Relaxed surfaces of HfZnGa (P-6m2)

Miller indices refer to the conventional cell with roughly a = 4.2 Å, c = 3.2 Å. A slab's termination, or an adsorbate's site, needn't be the most stable one. Unless it was free, the lattice is the bulk crystal's, which may come from another functional.

A (11-20) slab (7 Ga, 7 Hf and 7 Zn atoms), relaxed in PBEsol:
21
Lattice="3.1429 0 0 0 7.3403 0 0 0 27.7138" pbc="T T F"
Zn 1.571 4.981 7.285
Ga 1.571 2.358 7.352
Hf 0 0.017 7.629
Hf 0 3.667 9.505
Zn 1.571 1.238 9.635
Ga 1.571 6.096 9.611
Ga 1.571 2.458 11.723
Zn 1.571 4.886 11.715
Hf 0 7.334 11.76
Zn 1.571 1.229 13.857
Hf 0 3.671 13.857
Ga 1.571 6.103 13.857
Ga 1.571 2.458 15.99
Zn 1.571 4.886 15.999
Hf 0 7.334 15.953
Zn 1.571 1.238 18.079
Ga 1.571 6.096 18.102
Hf 0 3.667 18.209
Hf 0 0.017 20.085
Ga 1.571 2.358 20.362
Zn 1.571 4.981 20.429

A (10-11) slab (7 Ga, 7 Hf and 7 Zn atoms), relaxed in PBEsol with the first 9 atoms held:
21
Lattice="4.2379 0 0 2.119 4.832 0 0 0 30.1191" pbc="T T F"
Zn 2.119 4.182 12.274
Hf 2.119 1.301 12.672
Ga 4.238 3.252 13.07
Zn 4.238 1.394 14.662
Hf 2.119 3.345 15.06
Ga 2.119 0.465 15.457
Zn 4.238 3.438 17.049
Hf 4.238 0.558 17.447
Ga 2.119 2.509 17.845
Zn 2.119 0.347 7.593
Hf 4.238 2.014 8.011
Ga 2.119 3.946 8.062
Zn 2.119 2.243 9.943
Hf 4.238 4.124 10.239
Ga 4.238 1.235 10.711
Zn 2.119 0.643 19.409
Hf 4.238 2.631 19.834
Ga 2.119 4.55 20.266
Zn 2.119 2.594 21.844
Hf 4.238 4.64 22.162
Ga 4.238 1.521 22.591

A (10-10) slab (4 Ga, 4 Hf and 4 Zn atoms), relaxed in PBEsol with the first 4 atoms held:
12
Lattice="3.1429 0 0 0 4.2379 0 0 0 28.4572" pbc="T T F"
Hf 0 0 12.394
Zn 1.571 2.119 13.617
Ga 1.571 0 14.84
Hf 0 2.119 16.064
Ga 1.571 0 7.453
Hf 0 2.119 8.635
Zn 1.571 0 9.93
Ga 1.571 2.119 11.145
Zn 1.571 0 17.308
Ga 1.571 2.119 18.55
Hf 0 0 19.795
Zn 1.571 2.119 21.104

A (21-30) slab (10 Ga, 10 Hf and 10 Zn atoms), relaxed in PBEsol with the first 12 atoms held:
30
Lattice="3.1429 0 0 0 11.2125 0 0 0 28.4095" pbc="T T F"
Ga 1.571 0 11.662
Hf 0 8.81 12.124
Zn 1.571 6.407 12.586
Ga 1.571 4.004 13.049
Hf 0 1.602 13.511
Zn 1.571 10.412 13.974
Ga 1.571 8.009 14.436
Hf 0 5.606 14.898
Zn 1.571 3.204 15.361
Ga 1.571 0.801 15.823
Hf 0 9.611 16.286
Zn 1.571 7.208 16.748
Ga 1.571 10.371 7.462
Hf 0 8.089 8.094
Zn 1.571 5.685 8.178
Ga 1.571 3.107 8.755
Hf 0 0.785 9.309
Zn 1.571 9.617 9.856
Ga 1.571 7.176 10.277
Hf 0 4.783 10.607
Zn 1.571 2.412 11.174
Ga 1.571 4.791 17.252
Hf 0 2.439 17.819
Zn 1.571 0.027 18.122
Ga 1.571 8.802 18.566
Hf 0 6.432 19.058
Zn 1.571 4.109 19.732
Ga 1.571 1.501 20.183
Hf 0 10.333 20.318
Zn 1.571 7.985 20.988
